Relaxed structures from a DFT study of these cases:
- tetrakis(dimethylamido)hafnium adsorbed on bare WC(0001), ending in W
- the reaction Hf(NMe2)4 → C8H23HfN4* + H* (by C-H scission; Hf(NMe2)4 = tetrakis(dimethylamido)hafnium) on bare WC(0001), ending in W
- the reaction Hf(NMe2)4 → Hf(NMe2)3* + NMe2* (Hf(NMe2)4 = tetrakis(dimethylamido)hafnium) on bare WC(0001), ending in W

They can include metastable forms and reference structures, such as a clean host or a free molecule. Learned potentials proposed many of the starting structures, and made any amorphous part.

A slab (C36W48), relaxed in r2SCAN+rVV10 with the first 36 atoms held:
84
Lattice="10.0706 0 0 -5.0353 8.7213 0 0 0 30" pbc="T T F"
W 0 0 6
W 5.035 0 6
W 2.518 1.454 6
W 7.553 1.454 6
W 0 2.907 6
W 5.035 2.907 6
W -2.518 4.361 6
W 2.518 4.361 6
W 0 5.814 6
W 5.035 5.814 6
W -2.518 7.268 6
W 2.518 7.268 6
C 1.679 0 7.416
C 6.714 0 7.416
C -0.839 1.454 7.416
C 4.196 1.454 7.416
C 1.679 2.907 7.416
C 6.714 2.907 7.416
C -0.839 4.361 7.416
C 4.196 4.361 7.416
C -3.357 5.814 7.416
C 1.679 5.814 7.416
C -0.839 7.268 7.416
C 4.196 7.268 7.416
W 0 0 8.833
W 5.035 0 8.833
W 2.518 1.454 8.833
W 7.553 1.454 8.833
W 0 2.907 8.833
W 5.035 2.907 8.833
W -2.518 4.361 8.833
W 2.518 4.361 8.833
W 0 5.814 8.833
W 5.035 5.814 8.833
W -2.518 7.268 8.833
W 2.518 7.268 8.833
C 1.679 -0.001 10.252
C 6.714 0 10.253
C -0.839 1.454 10.253
C 4.196 1.453 10.253
C 1.679 2.907 10.253
C 6.714 2.908 10.253
C -0.84 4.36 10.253
C 4.196 4.36 10.253
C -3.358 5.814 10.253
C 1.679 5.815 10.253
C -0.839 7.267 10.253
C 4.196 7.268 10.253
W 0 0 11.669
W 5.035 0 11.669
W 2.518 1.454 11.669
W 7.553 1.454 11.669
W 0 2.907 11.67
W 5.036 2.907 11.67
W -2.518 4.361 11.67
W 2.517 4.361 11.669
W 0 5.814 11.67
W 5.035 5.814 11.67
W -2.518 7.268 11.669
W 2.518 7.268 11.669
C 1.678 -0.001 13.104
C 6.715 0 13.104
C -0.839 1.454 13.105
C 4.196 1.454 13.104
C 1.679 2.907 13.103
C 6.713 2.907 13.105
C -0.84 4.361 13.104
C 4.196 4.361 13.104
C -3.356 5.814 13.104
C 1.678 5.814 13.104
C -0.839 7.268 13.104
C 4.195 7.269 13.104
W 0 0 14.46
W 5.036 0 14.459
W 2.518 1.453 14.459
W 7.553 1.453 14.459
W 0 2.907 14.459
W 5.035 2.907 14.46
W -2.518 4.361 14.459
W 2.518 4.361 14.459
W 0 5.814 14.46
W 5.036 5.814 14.459
W -2.518 7.268 14.459
W 2.517 7.268 14.459

A slab (C44H24HfN4W48), relaxed in r2SCAN+rVV10 with the first 36 atoms held:
121
Lattice="10.0706 0 0 -5.0353 8.7213 0 0 0 30" pbc="T T F"
W 0 0 6
W 5.035 0 6
W 2.518 1.454 6
W 7.553 1.454 6
W 0 2.907 6
W 5.035 2.907 6
W -2.518 4.361 6
W 2.518 4.361 6
W 0 5.814 6
W 5.035 5.814 6
W -2.518 7.268 6
W 2.518 7.268 6
C 1.678 0 7.416
C 6.714 0 7.416
C -0.839 1.454 7.416
C 4.196 1.454 7.416
C 1.678 2.907 7.416
C 6.714 2.907 7.416
C -0.839 4.361 7.416
C 4.196 4.361 7.416
C -3.357 5.814 7.416
C 1.678 5.814 7.416
C -0.839 7.268 7.416
C 4.196 7.268 7.416
W 0 0 8.833
W 5.035 0 8.833
W 2.518 1.454 8.833
W 7.553 1.454 8.833
W 0 2.907 8.833
W 5.035 2.907 8.833
W -2.518 4.361 8.833
W 2.518 4.361 8.833
W 0 5.814 8.833
W 5.035 5.814 8.833
W -2.518 7.268 8.833
W 2.518 7.268 8.833
C 1.677 -0.001 10.25
C -0.838 1.452 10.25
C 4.196 1.455 10.25
C 6.712 2.907 10.25
C -0.838 4.362 10.249
C -0.838 7.266 10.25
C 1.681 2.911 10.253
C 4.194 4.365 10.259
C 1.684 5.815 10.258
C 6.709 5.814 10.253
C 4.194 7.263 10.259
C 1.681 8.718 10.252
W 2.518 1.457 11.662
W 7.554 1.45 11.662
W 0.003 2.91 11.662
W 5.032 2.912 11.668
W 2.521 4.366 11.683
W 7.55 4.362 11.662
W 0.006 5.814 11.668
W 5.029 5.815 11.684
W -2.521 7.267 11.663
W 2.521 7.263 11.684
W 0.003 8.719 11.662
W 5.032 8.716 11.669
C 1.681 0.003 13.088
C -0.838 1.459 13.088
C 4.197 1.451 13.086
C 1.68 2.912 13.103
C 6.716 2.904 13.086
C -0.842 4.361 13.086
C 4.187 4.377 13.142
C 1.697 5.816 13.141
C 6.707 5.814 13.104
C -0.843 7.268 13.086
C 4.187 7.252 13.142
C 1.682 8.716 13.104
W 0.016 0.027 14.434
W 5.026 0.019 14.44
W 2.508 1.438 14.444
W 7.54 1.471 14.445
W -0.009 2.89 14.444
W 5.052 2.878 14.434
W -2.496 4.362 14.44
W -0.034 5.815 14.434
W -2.497 7.265 14.444
W 2.501 4.331 14.546
W 5.074 5.811 14.553
W 2.495 7.299 14.552
H 7.443 1.043 16.819
H 2.414 1.819 16.773
H 0.363 3.011 16.788
H -2.829 6.972 16.848
N 2.274 3.938 16.874
N 5.46 5.821 16.863
N 2.307 7.646 16.862
H 7.169 4.568 16.997
H 0.368 8.501 16.99
H 9.006 0.237 17.068
H 3.959 2.651 17.067
H 5.63 3.719 17.138
H 0.323 4.765 17.071
Hf 3.337 5.786 17.093
H 0.401 6.744 17.137
H -4.313 7.918 17.075
C 7.945 0.174 17.31
C 2.895 2.687 17.292
C 0.881 3.86 17.3
C -3.837 6.969 17.325
C 6.14 4.644 17.406
C 0.948 7.648 17.403
H 7.804 0.32 18.391
H 2.745 2.499 18.365
H 0.799 3.645 18.375
H -3.659 6.919 18.409
H 6.22 4.713 18.501
H 0.966 7.757 18.498
H 4.327 7.557 19.145
N 3.291 5.71 19.178
H 2.307 3.932 19.71
C 3.913 6.834 19.853
C 2.78 4.796 20.171
H 4.742 6.512 20.505
H 3.196 7.379 20.489
H 3.581 4.424 20.831
H 2.032 5.278 20.821

A slab (C44H24HfN4W48), relaxed in r2SCAN+rVV10 with the first 36 atoms held:
121
Lattice="10.0706 0 0 -5.0353 8.7213 0 0 0 30" pbc="T T F"
W 0 0 6
W 5.035 0 6
W 2.518 1.454 6
W 7.553 1.454 6
W 0 2.907 6
W 5.035 2.907 6
W -2.518 4.361 6
W 2.518 4.361 6
W 0 5.814 6
W 5.035 5.814 6
W -2.518 7.268 6
W 2.518 7.268 6
C 1.678 0 7.416
C 6.714 0 7.416
C -0.839 1.454 7.416
C 4.196 1.454 7.416
C 1.678 2.907 7.416
C 6.714 2.907 7.416
C -0.839 4.361 7.416
C 4.196 4.361 7.416
C -3.357 5.814 7.416
C 1.678 5.814 7.416
C -0.839 7.268 7.416
C 4.196 7.268 7.416
W 0 0 8.833
W 5.035 0 8.833
W 2.518 1.454 8.833
W 7.553 1.454 8.833
W 0 2.907 8.833
W 5.035 2.907 8.833
W -2.518 4.361 8.833
W 2.518 4.361 8.833
W 0 5.814 8.833
W 5.035 5.814 8.833
W -2.518 7.268 8.833
W 2.518 7.268 8.833
C 1.679 -0.001 10.248
C 1.679 2.908 10.249
C -0.839 4.361 10.249
C 4.196 4.36 10.249
C -3.357 5.814 10.25
C 6.714 0 10.264
C 4.199 1.45 10.254
C 9.227 1.453 10.253
C 6.715 2.903 10.253
C 1.68 5.819 10.253
C -0.836 7.271 10.253
C 4.192 7.269 10.254
W 5.041 0 11.687
W 10.066 0 11.666
W 7.55 1.449 11.687
W 2.52 1.451 11.662
W -0.004 2.906 11.663
W 5.037 2.903 11.666
W 2.518 4.365 11.663
W 7.554 4.357 11.663
W 0.003 5.819 11.666
W 5.032 5.815 11.663
W -2.514 7.27 11.663
W 2.515 7.273 11.687
C 4.2 1.444 13.103
C 9.221 1.454 13.103
C 1.677 2.909 13.083
C 6.718 2.898 13.104
C -0.839 4.36 13.091
C 4.195 4.361 13.089
C -3.355 5.813 13.084
C 1.685 5.824 13.104
C -0.834 7.279 13.104
C 4.185 7.267 13.103
C -3.355 8.72 13.088
C 6.714 0 13.18
W 2.503 1.465 14.439
W 0.015 2.911 14.445
W 5.029 2.912 14.432
W 2.516 4.344 14.445
W -2.521 4.375 14.444
W -0.002 5.81 14.432
W 5.052 5.806 14.439
W -2.531 7.259 14.444
W -5.028 8.719 14.431
W 4.979 0.002 14.561
W 7.579 1.499 14.554
W 2.548 7.22 14.56
H -0.358 2.797 16.84
H 7.633 3.995 16.834
N 7.795 1.872 16.896
H 2.625 4.761 16.871
N 2.729 6.885 16.876
H -2.214 7.551 16.88
N -0.432 8.713 16.876
H 4.682 6.057 17.048
Hf 6.73 0.022 17.116
H -0.323 1.047 17.11
H 2.904 1.258 17.058
H 6.102 3.147 17.113
H 1.067 5.571 17.11
H -0.728 6.615 17.113
H 4.449 2.094 17.161
H 4.623 7.811 17.167
C -0.883 1.95 17.341
C 7.166 3.117 17.339
C 2.129 5.637 17.349
C 3.94 1.172 17.441
C 4.084 6.905 17.439
C -1.206 7.565 17.353
H -0.816 2.154 18.419
H 7.313 3.281 18.416
H 2.272 5.513 18.432
H -1.38 7.628 18.437
H 3.89 1.1 18.538
H 4.05 6.815 18.535
N 6.767 0.089 19.202
H 0.685 6.969 19.161
H 7.766 1.855 19.749
C 1.097 7.69 19.871
C 7.282 0.993 20.202
H 1.806 7.142 20.513
H 0.266 8.018 20.517
H 8.021 0.501 20.855
H 6.481 1.369 20.859

A slab (C44H24HfN4W48), relaxed in r2SCAN+rVV10 with the first 36 atoms held:
121
Lattice="10.0706 0 0 -5.0353 8.7213 0 0 0 30" pbc="T T F"
W 0 0 6
W 5.035 0 6
W 2.518 1.454 6
W 7.553 1.454 6
W 0 2.907 6
W 5.035 2.907 6
W -2.518 4.361 6
W 2.518 4.361 6
W 0 5.814 6
W 5.035 5.814 6
W -2.518 7.268 6
W 2.518 7.268 6
C 1.678 0 7.416
C 6.714 0 7.416
C -0.839 1.454 7.416
C 4.196 1.454 7.416
C 1.678 2.907 7.416
C 6.714 2.907 7.416
C -0.839 4.361 7.416
C 4.196 4.361 7.416
C -3.357 5.814 7.416
C 1.678 5.814 7.416
C -0.839 7.268 7.416
C 4.196 7.268 7.416
W 0 0 8.833
W 5.035 0 8.833
W 2.518 1.454 8.833
W 7.553 1.454 8.833
W 0 2.907 8.833
W 5.035 2.907 8.833
W -2.518 4.361 8.833
W 2.518 4.361 8.833
W 0 5.814 8.833
W 5.035 5.814 8.833
W -2.518 7.268 8.833
W 2.518 7.268 8.833
C 1.679 0.002 10.249
C 1.68 2.906 10.249
C -0.841 4.361 10.25
C -3.356 5.812 10.249
C 1.679 5.816 10.25
C 4.194 7.268 10.25
C 6.711 0.004 10.258
C 4.201 1.454 10.258
C 9.227 1.454 10.253
C 6.711 2.903 10.258
C 4.198 4.357 10.253
C -0.837 7.272 10.252
W 5.039 0.005 11.684
W 10.067 0.001 11.663
W 2.524 1.454 11.668
W 7.546 1.453 11.684
W -0.003 2.906 11.662
W 5.039 2.902 11.684
W 2.52 4.358 11.662
W 7.55 4.355 11.668
W 0.001 5.818 11.662
W 5.036 5.811 11.662
W -2.515 7.27 11.662
W 2.514 7.273 11.669
C 1.674 0 13.086
C 6.704 0.016 13.143
C 4.214 1.452 13.142
C 9.224 1.454 13.104
C 1.677 2.907 13.086
C 6.706 2.89 13.143
C -0.837 4.365 13.086
C 4.199 4.356 13.103
C -3.356 5.816 13.086
C 1.68 5.811 13.087
C -0.836 7.273 13.104
C 4.199 7.265 13.087
W 0.021 0.003 14.444
W 2.483 1.452 14.435
W 0.022 2.906 14.439
W -2.5 4.39 14.434
W 2.509 4.378 14.443
W -0.014 5.797 14.444
W 5.024 5.831 14.443
W -2.528 7.248 14.439
W 2.534 7.24 14.433
W 5.019 2.937 14.548
W 7.592 1.457 14.554
W -0.023 8.69 14.552
H 9.767 0.299 16.835
H 2.894 4.255 16.813
H 4.938 5.433 16.81
H -0.119 6.217 16.814
N 7.984 1.448 16.863
N 4.797 3.316 16.878
N -0.209 8.336 16.862
H -0.377 2.698 17.008
H -2.15 7.487 17
H 2.924 0.524 17.135
Hf 5.861 1.471 17.095
H 2.843 2.497 17.061
H -1.915 3.551 17.129
H 6.484 4.599 17.068
H 1.449 7.015 17.066
H 3.253 8.073 17.085
C 8.763 0.303 17.323
C 3.406 3.394 17.309
C 5.424 4.56 17.311
C 0.388 7.083 17.308
C -1.411 2.626 17.408
C -1.567 8.341 17.406
H 8.954 0.36 18.404
H 3.326 3.585 18.389
H 5.292 4.727 18.389
H 0.246 6.934 18.388
H -1.342 2.563 18.504
H -1.548 8.241 18.502
H 1.825 8.422 19.117
N 5.811 1.54 19.178
H 4.817 3.306 19.737
C 6.444 0.412 19.836
C 5.295 2.436 20.184
H 7.273 0.731 20.489
H 0.698 8.575 20.467
H 4.548 1.94 20.826
H 6.093 2.801 20.852

A slab (C44H24HfN4W48), relaxed in r2SCAN+rVV10 with the first 36 atoms held:
121
Lattice="10.0706 0 0 -5.0353 8.7213 0 0 0 30" pbc="T T F"
W 0 0 6
W 5.035 0 6
W 2.518 1.454 6
W 7.553 1.454 6
W 0 2.907 6
W 5.035 2.907 6
W -2.518 4.361 6
W 2.518 4.361 6
W 0 5.814 6
W 5.035 5.814 6
W -2.518 7.268 6
W 2.518 7.268 6
C 1.678 0 7.416
C 6.714 0 7.416
C -0.839 1.454 7.416
C 4.196 1.454 7.416
C 1.678 2.907 7.416
C 6.714 2.907 7.416
C -0.839 4.361 7.416
C 4.196 4.361 7.416
C -3.357 5.814 7.416
C 1.678 5.814 7.416
C -0.839 7.268 7.416
C 4.196 7.268 7.416
W 0 0 8.833
W 5.035 0 8.833
W 2.518 1.454 8.833
W 7.553 1.454 8.833
W 0 2.907 8.833
W 5.035 2.907 8.833
W -2.518 4.361 8.833
W 2.518 4.361 8.833
W 0 5.814 8.833
W 5.035 5.814 8.833
W -2.518 7.268 8.833
W 2.518 7.268 8.833
C 6.714 0.002 10.252
C -0.839 1.454 10.255
C 4.195 1.457 10.253
C 1.678 2.908 10.254
C 6.714 2.911 10.262
C -0.843 4.361 10.258
C 4.199 4.363 10.258
C -3.357 5.813 10.267
C 1.678 5.815 10.251
C -0.844 7.268 10.256
C 4.201 7.263 10.256
C -3.355 8.717 10.257
W 5.031 0.003 11.659
W 2.516 1.452 11.662
W 7.553 1.457 11.666
W -0.004 2.911 11.667
W 5.035 2.912 11.67
W -2.519 4.365 11.682
W 2.521 4.363 11.662
W -0.005 5.816 11.663
W 5.043 5.81 11.683
W -2.519 7.262 11.682
W 2.521 7.267 11.656
W -5.031 8.715 11.665
C -0.837 1.455 13.09
C 4.195 1.457 13.097
C 1.682 2.909 13.092
C 6.717 2.918 13.121
C -0.852 4.368 13.113
C 4.2 4.366 13.117
C 1.677 5.818 13.091
C 4.202 7.249 13.096
C -0.849 7.268 13.104
C -3.341 8.705 13.108
C 1.67 8.72 13.083
C -3.354 5.813 13.187
W 2.527 1.466 14.445
W 2.501 4.351 14.44
W 0.012 5.815 14.438
W 2.502 7.285 14.426
W -5.029 8.712 14.429
W 0.006 8.714 14.427
W 7.553 1.427 14.465
W 0.036 2.927 14.453
W 5.015 2.905 14.468
W -2.498 4.335 14.566
W 4.963 5.838 14.551
W -2.493 7.308 14.551
H 9.251 1.416 15.508
C 6.703 2.795 16.154
H 7.112 1.808 16.532
H 5.637 2.734 16.53
N 7.443 3.906 16.738
H 2.853 0.976 16.896
N 4.537 5.935 16.881
H -0.786 2.874 17.015
H 2.756 4.791 17.03
H 2.894 7.282 17.022
N -2.245 7.575 16.964
Hf 6.624 5.836 17.105
H -0.455 6.443 17.124
H 4.482 8.047 17.077
H -0.206 8.183 17.061
H 1.26 0.295 17.269
H 4.233 3.865 17.281
C 2.326 0.158 17.435
C 3.931 7.161 17.397
C 3.772 4.832 17.47
C -0.877 7.398 17.455
C -1.493 3.51 17.567
H -0.941 4.396 17.883
H 2.552 0.299 18.501
H 8.236 2.97 18.457
H 3.886 7.136 18.497
H 3.661 4.978 18.553
H -0.844 7.447 18.555
H 5.983 3.592 19.045
N 6.647 5.592 19.18
C 6.239 4.345 19.796
H -2.808 7.51 19.788
C -3.099 6.55 20.213
H 7.037 3.924 20.43
H 5.357 4.476 20.442
H -2.268 6.2 20.848
H 6.117 6.732 20.885

A slab (C44H24HfN4W48), relaxed in r2SCAN+rVV10 with the first 36 atoms held:
121
Lattice="10.0706 0 0 -5.0353 8.7213 0 0 0 30" pbc="T T F"
W 0 0 6
W 5.035 0 6
W 2.518 1.454 6
W 7.553 1.454 6
W 0 2.907 6
W 5.035 2.907 6
W -2.518 4.361 6
W 2.518 4.361 6
W 0 5.814 6
W 5.035 5.814 6
W -2.518 7.268 6
W 2.518 7.268 6
C 1.678 0 7.416
C 6.714 0 7.416
C -0.839 1.454 7.416
C 4.196 1.454 7.416
C 1.678 2.907 7.416
C 6.714 2.907 7.416
C -0.839 4.361 7.416
C 4.196 4.361 7.416
C -3.357 5.814 7.416
C 1.678 5.814 7.416
C -0.839 7.268 7.416
C 4.196 7.268 7.416
W 0 0 8.833
W 5.035 0 8.833
W 2.518 1.454 8.833
W 7.553 1.454 8.833
W 0 2.907 8.833
W 5.035 2.907 8.833
W -2.518 4.361 8.833
W 2.518 4.361 8.833
W 0 5.814 8.833
W 5.035 5.814 8.833
W -2.518 7.268 8.833
W 2.518 7.268 8.833
C 6.714 0 10.249
C -0.839 1.453 10.249
C 4.196 1.454 10.248
C 1.678 2.907 10.249
C 1.678 5.814 10.248
C 6.715 2.912 10.253
C -0.844 4.362 10.253
C 4.199 4.364 10.253
C -3.357 5.814 10.264
C -0.844 7.267 10.253
C 4.199 7.264 10.253
C -3.355 8.717 10.253
W 5.032 -0.001 11.662
W 2.518 1.45 11.663
W 7.554 1.458 11.662
W -0.004 2.908 11.663
W 5.038 2.912 11.666
W -2.521 4.366 11.687
W 2.52 4.363 11.663
W -0.005 5.814 11.665
W 5.041 5.814 11.687
W -2.52 7.263 11.687
W 2.521 7.265 11.663
W -5.032 8.717 11.666
C 6.715 0.001 13.083
C -0.84 1.454 13.09
C 4.195 1.454 13.089
C 1.678 2.906 13.084
C 6.719 2.917 13.104
C -0.85 4.362 13.104
C 4.2 4.371 13.104
C 1.679 5.815 13.089
C -0.849 7.27 13.103
C 4.201 7.257 13.104
C -3.35 8.712 13.104
C -3.357 5.815 13.18
W -0.003 0.004 14.431
W 5.053 0.008 14.439
W 7.55 1.439 14.443
W 2.516 1.47 14.445
W 0.014 2.903 14.444
W 5.03 2.902 14.432
W 2.502 4.351 14.44
W 0.008 5.817 14.432
W 2.503 7.278 14.443
W -2.491 4.316 14.556
W 4.978 5.812 14.561
W -2.487 7.317 14.559
H -0.37 3.005 16.842
H 2.646 1.066 16.852
H 7.614 1.833 16.874
N -2.274 3.953 16.9
N 4.604 5.819 16.879
H 2.831 6.994 16.899
N -2.307 7.662 16.874
H 1.079 0.273 17.102
H 6.091 2.697 17.122
H 4.424 3.716 17.149
H 2.891 4.574 17.061
H -0.311 4.757 17.098
Hf -3.34 5.802 17.115
H 4.324 7.918 17.124
H -0.345 8.466 17.054
H -0.427 6.714 17.171
C 2.141 0.198 17.337
C -0.881 3.863 17.34
C 7.152 2.722 17.36
C 3.93 4.642 17.439
C 3.841 6.971 17.366
C -0.955 7.627 17.443
H 2.29 0.331 18.418
H 7.285 2.58 18.442
H -0.812 3.667 18.419
H 3.886 4.706 18.537
H 3.677 6.905 18.451
H -0.993 7.716 18.538
H -4.336 7.588 19.145
N -3.286 5.749 19.201
H -2.273 3.995 19.765
C -3.91 6.881 19.861
C -2.75 4.866 20.209
H 5.341 6.564 20.527
H -3.191 7.441 20.481
H -1.997 5.375 20.835
H 6.535 4.504 20.892

A slab (C44H24HfN4W48), relaxed in r2SCAN+rVV10 with the first 36 atoms held:
121
Lattice="10.0706 0 0 -5.0353 8.7213 0 0 0 30" pbc="T T F"
W 0 0 6
W 5.035 0 6
W 2.518 1.454 6
W 7.553 1.454 6
W 0 2.907 6
W 5.035 2.907 6
W -2.518 4.361 6
W 2.518 4.361 6
W 0 5.814 6
W 5.035 5.814 6
W -2.518 7.268 6
W 2.518 7.268 6
C 1.678 0 7.416
C 6.714 0 7.416
C -0.839 1.454 7.416
C 4.196 1.454 7.416
C 1.678 2.907 7.416
C 6.714 2.907 7.416
C -0.839 4.361 7.416
C 4.196 4.361 7.416
C -3.357 5.814 7.416
C 1.678 5.814 7.416
C -0.839 7.268 7.416
C 4.196 7.268 7.416
W 0 0 8.833
W 5.035 0 8.833
W 2.518 1.454 8.833
W 7.553 1.454 8.833
W 0 2.907 8.833
W 5.035 2.907 8.833
W -2.518 4.361 8.833
W 2.518 4.361 8.833
W 0 5.814 8.833
W 5.035 5.814 8.833
W -2.518 7.268 8.833
W 2.518 7.268 8.833
C 6.714 0.002 10.252
C -0.839 1.454 10.255
C 4.195 1.457 10.253
C 1.678 2.908 10.254
C 6.714 2.911 10.262
C -0.843 4.361 10.258
C 4.199 4.363 10.258
C -3.357 5.814 10.267
C 1.678 5.815 10.251
C -0.844 7.268 10.256
C 4.201 7.263 10.256
C -3.355 8.717 10.258
W 5.031 0.003 11.659
W 2.516 1.452 11.662
W 7.553 1.457 11.666
W -0.004 2.911 11.667
W 5.035 2.912 11.67
W -2.519 4.365 11.682
W 2.521 4.363 11.662
W -0.005 5.816 11.663
W 5.043 5.81 11.683
W -2.519 7.262 11.682
W 2.521 7.267 11.656
W -5.031 8.715 11.665
C -0.837 1.455 13.09
C 4.195 1.457 13.097
C 1.682 2.909 13.092
C 6.717 2.918 13.121
C -0.852 4.368 13.113
C 4.2 4.366 13.117
C 1.677 5.818 13.09
C 4.202 7.249 13.095
C -0.85 7.268 13.104
C -3.341 8.705 13.109
C 1.67 8.72 13.082
C -3.354 5.813 13.187
W 2.527 1.466 14.445
W 2.5 4.351 14.44
W 0.012 5.815 14.438
W 2.502 7.285 14.425
W -5.029 8.712 14.43
W 0.006 8.715 14.426
W 7.553 1.426 14.465
W 0.036 2.927 14.453
W 5.016 2.905 14.468
W -2.498 4.335 14.565
W 4.962 5.838 14.552
W -2.493 7.308 14.552
H -0.819 1.416 15.508
C 6.704 2.793 16.153
H 7.111 1.806 16.532
H 5.638 2.735 16.53
N 7.445 3.903 16.737
H 2.868 0.97 16.904
N 4.538 5.938 16.877
H -0.774 2.886 17.007
H 2.754 4.801 17.033
H 2.906 7.295 17.035
N -2.244 7.571 16.967
Hf 6.625 5.831 17.105
H -0.459 6.43 17.124
H 4.498 8.05 17.073
H -0.203 8.17 17.076
H 1.269 0.299 17.273
H 4.228 3.87 17.281
C 2.334 0.155 17.44
C 3.945 7.168 17.4
C 3.771 4.839 17.47
C -0.878 7.384 17.462
C -1.49 3.507 17.565
H -0.948 4.394 17.896
H 8.241 2.952 18.446
H 2.56 0.293 18.507
H 3.912 7.143 18.5
H 3.664 4.987 18.553
H -0.85 7.423 18.562
H 6.005 3.563 19.043
N 6.631 5.575 19.179
C 6.24 4.323 19.794
H -2.88 7.511 19.783
C -3.156 6.547 20.211
H 7.038 3.919 20.438
H 5.348 4.44 20.43
H -2.329 6.221 20.863
H 6.044 6.713 20.866

A slab (C44H24HfN4W48), relaxed in r2SCAN+rVV10 with the first 36 atoms held:
121
Lattice="10.0706 0 0 -5.0353 8.7213 0 0 0 30" pbc="T T F"
W 0 0 6
W 5.035 0 6
W 2.518 1.454 6
W 7.553 1.454 6
W 0 2.907 6
W 5.035 2.907 6
W -2.518 4.361 6
W 2.518 4.361 6
W 0 5.814 6
W 5.035 5.814 6
W -2.518 7.268 6
W 2.518 7.268 6
C 1.678 0 7.416
C 6.714 0 7.416
C -0.839 1.454 7.416
C 4.196 1.454 7.416
C 1.678 2.907 7.416
C 6.714 2.907 7.416
C -0.839 4.361 7.416
C 4.196 4.361 7.416
C -3.357 5.814 7.416
C 1.678 5.814 7.416
C -0.839 7.268 7.416
C 4.196 7.268 7.416
W 0 0 8.833
W 5.035 0 8.833
W 2.518 1.454 8.833
W 7.553 1.454 8.833
W 0 2.907 8.833
W 5.035 2.907 8.833
W -2.518 4.361 8.833
W 2.518 4.361 8.833
W 0 5.814 8.833
W 5.035 5.814 8.833
W -2.518 7.268 8.833
W 2.518 7.268 8.833
C 1.681 2.904 10.249
C 1.679 0 10.253
C 6.713 0.005 10.264
C 4.202 1.453 10.261
C 9.228 1.453 10.253
C 6.713 2.904 10.26
C -0.841 4.363 10.254
C 4.198 4.356 10.254
C -3.357 5.814 10.255
C 1.679 5.818 10.256
C -0.838 7.271 10.261
C 4.191 7.267 10.254
W 5.04 0.005 11.683
W 2.525 1.45 11.664
W 7.549 1.454 11.681
W 0 2.906 11.657
W 5.04 2.902 11.678
W 2.519 4.358 11.659
W 7.549 4.358 11.667
W -0.001 5.818 11.667
W 5.032 5.811 11.663
W -2.516 7.269 11.668
W 2.514 7.274 11.673
W 5.03 8.72 11.661
C 1.67 0.003 13.086
C -0.836 1.455 13.097
C 4.219 1.455 13.137
C 1.68 2.899 13.078
C 6.706 2.893 13.135
C -0.833 4.362 13.082
C 4.197 4.354 13.098
C 1.684 5.813 13.093
C 6.702 5.818 13.097
C -0.84 7.288 13.124
C 4.185 7.265 13.092
C 6.71 0.028 13.159
W 2.5 1.44 14.433
W 0.034 2.908 14.427
W 2.517 4.345 14.428
W -2.509 4.381 14.427
W 4.99 5.829 14.445
W -5.024 8.718 14.441
W 7.627 1.499 14.548
W 5.022 2.935 14.539
W 0.017 5.8 14.465
W 2.507 7.236 14.47
W -2.56 7.273 14.453
W -0.007 8.718 14.564
H -1.688 5.82 15.447
C 0.847 7.172 16.229
H 0.378 6.215 16.59
H 1.88 7.096 16.648
N 0.095 8.308 16.744
H 4.773 5.387 16.804
N 8.053 1.559 16.863
N 4.78 3.269 16.923
H 2.775 3.977 16.939
H 9.824 0.397 16.952
H -0.328 2.844 16.955
H -1.725 7.253 17.019
Hf 5.955 1.511 17.085
H 2.942 2.224 17.103
H -1.886 3.669 17.067
H 6.361 4.666 17.161
H 3.305 8.199 17.218
C 8.813 0.437 17.412
C -1.359 2.761 17.364
C 3.4 3.176 17.389
C 5.294 4.563 17.351
C -1.058 7.942 17.561
H 3.391 0.108 17.799
H 5.094 4.745 18.416
H 8.957 0.558 18.494
H -1.275 2.727 18.461
H 3.341 3.294 18.481
H -0.737 7.465 18.493
H 1.569 8.052 19.054
N 5.912 1.324 19.164
H 5.251 3.234 19.743
C 6.346 0.093 19.795
C 5.562 2.287 20.183
H 7.231 0.247 20.432
H 0.524 8.392 20.442
H 4.735 1.926 20.817
H 6.408 2.497 20.857
